Relaxed structures: Fm-3m PrH2(111) on Fd-3m Ge(100)

6 cells of PrH2(111) on 5 of Ge(100), with [10-1] along [011]; the film is strained by +2.1% and −1.8% in the plane and +0.0% along its normal. The learned potential PET-MAD placed the film on the substrate, for up to three pairs of terminations. DFT then relaxed up to 6 Å on each side of the interface, with the rest of the substrate held and the rest of the film rigid, and the same atoms of each slab alone.

The interface (80 Ge, 58 H and 24 Pr atoms), relaxed in r2SCAN+rVV10:
162
Lattice="4.0008 0 0 0 20.004 0 0 0 50.4" pbc="T T F"
H 1.194 2.016 7.523
H 2.812 2.007 7.528
H 1.194 6.016 7.523
H 2.812 6.008 7.528
H 1.194 10.017 7.523
H 2.812 10.009 7.528
H 1.194 14.018 7.523
H 2.812 14.01 7.528
H 1.194 18.019 7.523
H 2.812 18.011 7.528
Ge 0.005 2.009 8.468
Ge 0.005 6.01 8.468
Ge 0.005 10.011 8.468
Ge 0.005 14.011 8.468
Ge 0.005 18.012 8.468
Ge 0.003 0.008 9.845
Ge 0.003 4.009 9.845
Ge 0.003 8.01 9.845
Ge 0.003 12.011 9.845
Ge 0.003 16.012 9.845
Ge 2.004 0.005 11.254
Ge 2.004 4.005 11.254
Ge 2.004 8.006 11.254
Ge 2.004 12.007 11.254
Ge 2.004 16.008 11.254
Ge 2.001 2.005 12.675
Ge 2.001 6.005 12.675
Ge 2.001 10.006 12.675
Ge 2.001 14.007 12.675
Ge 2.001 18.008 12.675
Ge 0 2 14.092
Ge 0 6.001 14.092
Ge 0 10.002 14.092
Ge 0 14.003 14.092
Ge 0 18.004 14.092
Ge 0 0 15.506
Ge 0 4.001 15.506
Ge 0 8.002 15.506
Ge 0 12.002 15.506
Ge 0 16.003 15.506
Ge 2 0 16.921
Ge 2 4.001 16.921
Ge 2 8.002 16.921
Ge 2 12.002 16.921
Ge 2 16.003 16.921
Ge 2 2 18.335
Ge 2 6.001 18.335
Ge 2 10.002 18.335
Ge 2 14.003 18.335
Ge 2 18.004 18.335
Ge 0 2 19.75
Ge 0 6.001 19.75
Ge 0 10.002 19.75
Ge 0 14.003 19.75
Ge 0 18.004 19.75
Ge 0 0 21.164
Ge 0 4.001 21.164
Ge 0 8.002 21.164
Ge 0 12.002 21.164
Ge 0 16.003 21.164
Ge 2 0 22.579
Ge 2 4.001 22.579
Ge 2 8.002 22.579
Ge 2 12.002 22.579
Ge 2 16.003 22.579
Ge 2 2 23.993
Ge 2 6.001 23.993
Ge 2 10.002 23.993
Ge 2 14.003 23.993
Ge 2 18.004 23.993
Ge 0 2.057 25.402
Ge 0 5.958 25.431
Ge 0 9.981 25.447
Ge 0 14.008 25.435
Ge 0 17.969 25.378
Ge 4 0.005 26.683
Ge 0.001 3.987 26.93
Ge 3.999 7.935 26.853
Ge 3.999 12.004 26.857
Ge 0 16.027 26.858
Ge 2 0.01 28.08
Ge 1.998 7.891 28.31
Ge 1.999 12.011 28.317
Ge 2.001 16.067 28.308
Ge 2.002 3.949 28.416
Ge 1.998 18.195 29.63
Ge 2.002 1.792 29.68
Ge 1.995 9.917 29.676
Ge 2.005 14.082 29.723
Ge 2.003 5.93 29.893
H 2.009 12.278 31.84
H 0.009 15.648 31.833
Pr 0.008 0.107 31.975
Pr 2.009 3.53 32.097
Pr 0.008 13.409 32.077
Pr 2.009 16.694 32.148
Pr 0.009 6.826 32.213
H 0.008 2.381 32.267
Pr 2.012 10.173 32.575
H 2.009 19.013 32.687
H 2.01 7.868 32.843
H 2.009 1.275 32.924
H 0.008 4.581 32.882
H 0.009 17.816 32.937
H 2.009 14.479 33.027
H 0.011 11.287 33.097
H 0.011 9.006 33.199
H 2.008 5.727 33.315
H 0.009 0.1 34.404
H 2.01 3.384 34.486
H 2.009 16.766 34.533
H 0.009 6.741 34.59
H 0.009 13.438 34.559
H 2.009 10.052 34.898
Pr 2.01 1.159 35.371
Pr 0.009 4.482 35.4
Pr 2.01 7.749 35.443
Pr 2.01 14.492 35.381
Pr 0.009 17.843 35.39
Pr 0.009 11.201 35.497
H 0.009 2.224 36.154
H 2.01 5.508 36.206
H 0.009 8.867 36.21
H 2.01 12.276 36.219
H 0.009 15.602 36.178
H 2.009 18.91 36.17
H 2.011 1.122 37.742
H 0.011 4.456 37.742
H 2.011 7.79 37.742
H 0.011 11.124 37.742
H 2.011 14.458 37.742
H 0.011 17.792 37.742
Pr 0.009 2.199 38.598
Pr 2.009 5.533 38.598
Pr 0.009 8.867 38.598
Pr 2.009 12.201 38.598
Pr 0.009 15.535 38.598
Pr 2.009 18.869 38.598
H 2.011 3.283 39.474
H 0.01 6.617 39.474
H 2.011 9.951 39.474
H 0.01 13.285 39.474
H 2.011 16.619 39.474
H 0.01 19.953 39.474
H 0.008 2.186 41.047
H 2.009 5.52 41.047
H 0.008 8.854 41.047
H 2.009 12.188 41.047
H 0.008 15.522 41.047
H 2.009 18.856 41.047
Pr 2.011 3.269 41.817
Pr 0.011 6.603 41.817
Pr 2.011 9.937 41.817
Pr 0.011 13.271 41.817
Pr 2.011 16.605 41.817
Pr 0.011 19.939 41.817
H 2.01 1.018 42.751
H 0.01 4.352 42.751
H 2.01 7.686 42.751
H 0.01 11.02 42.751
H 2.01 14.354 42.751
H 0.01 17.688 42.751

The strained slab of Fm-3m PrH2(111) alone (48 H and 24 Pr atoms), relaxed in r2SCAN+rVV10:
72
Lattice="4.0008 0 0 0 20.004 0 0 0 25.6" pbc="T T F"
H 0.012 2.317 7.165
H 2.012 5.651 7.164
H 0.012 8.985 7.164
H 2.012 12.319 7.164
H 0.012 15.653 7.164
H 2.012 18.987 7.165
Pr 0.013 0.071 8.106
Pr 2.013 3.405 8.106
Pr 0.013 6.739 8.106
Pr 2.013 10.073 8.106
Pr 0.013 13.407 8.106
Pr 2.013 16.741 8.106
H 2.013 1.152 8.802
H 0.012 4.486 8.802
H 2.013 7.82 8.801
H 0.012 11.154 8.801
H 2.013 14.488 8.801
H 0.012 17.822 8.801
H 0.015 0.056 10.405
H 2.016 3.39 10.405
H 0.015 6.724 10.405
H 2.016 10.059 10.405
H 0.015 13.393 10.405
H 2.016 16.727 10.405
Pr 2.017 1.139 11.224
Pr 0.016 4.473 11.224
Pr 2.017 7.808 11.224
Pr 0.016 11.142 11.224
Pr 2.017 14.476 11.224
Pr 0.016 17.81 11.224
H 0.016 2.216 12.052
H 2.017 5.55 12.052
H 0.016 8.884 12.052
H 2.017 12.218 12.052
H 0.016 15.552 12.052
H 2.017 18.886 12.052
H 2.022 1.135 13.59
H 0.022 4.469 13.59
H 2.022 7.803 13.59
H 0.022 11.137 13.59
H 2.022 14.471 13.59
H 0.022 17.805 13.59
Pr 0.02 2.212 14.446
Pr 2.02 5.545 14.446
Pr 0.02 8.88 14.446
Pr 2.02 12.213 14.446
Pr 0.02 15.547 14.446
Pr 2.02 18.881 14.446
H 2.022 3.295 15.323
H 0.021 6.63 15.323
H 2.022 9.963 15.323
H 0.021 13.297 15.323
H 2.022 16.631 15.323
H 0.021 19.965 15.323
H 0.02 2.199 16.895
H 2.02 5.533 16.895
H 0.02 8.867 16.895
H 2.02 12.201 16.895
H 0.02 15.535 16.895
H 2.02 18.869 16.895
Pr 2.022 3.282 17.665
Pr 0.022 6.616 17.665
Pr 2.022 9.95 17.665
Pr 0.022 13.284 17.665
Pr 2.022 16.618 17.665
Pr 0.022 19.952 17.665
H 2.021 1.031 18.6
H 0.021 4.365 18.6
H 2.021 7.699 18.6
H 0.021 11.033 18.6
H 2.021 14.367 18.6
H 0.021 17.701 18.6
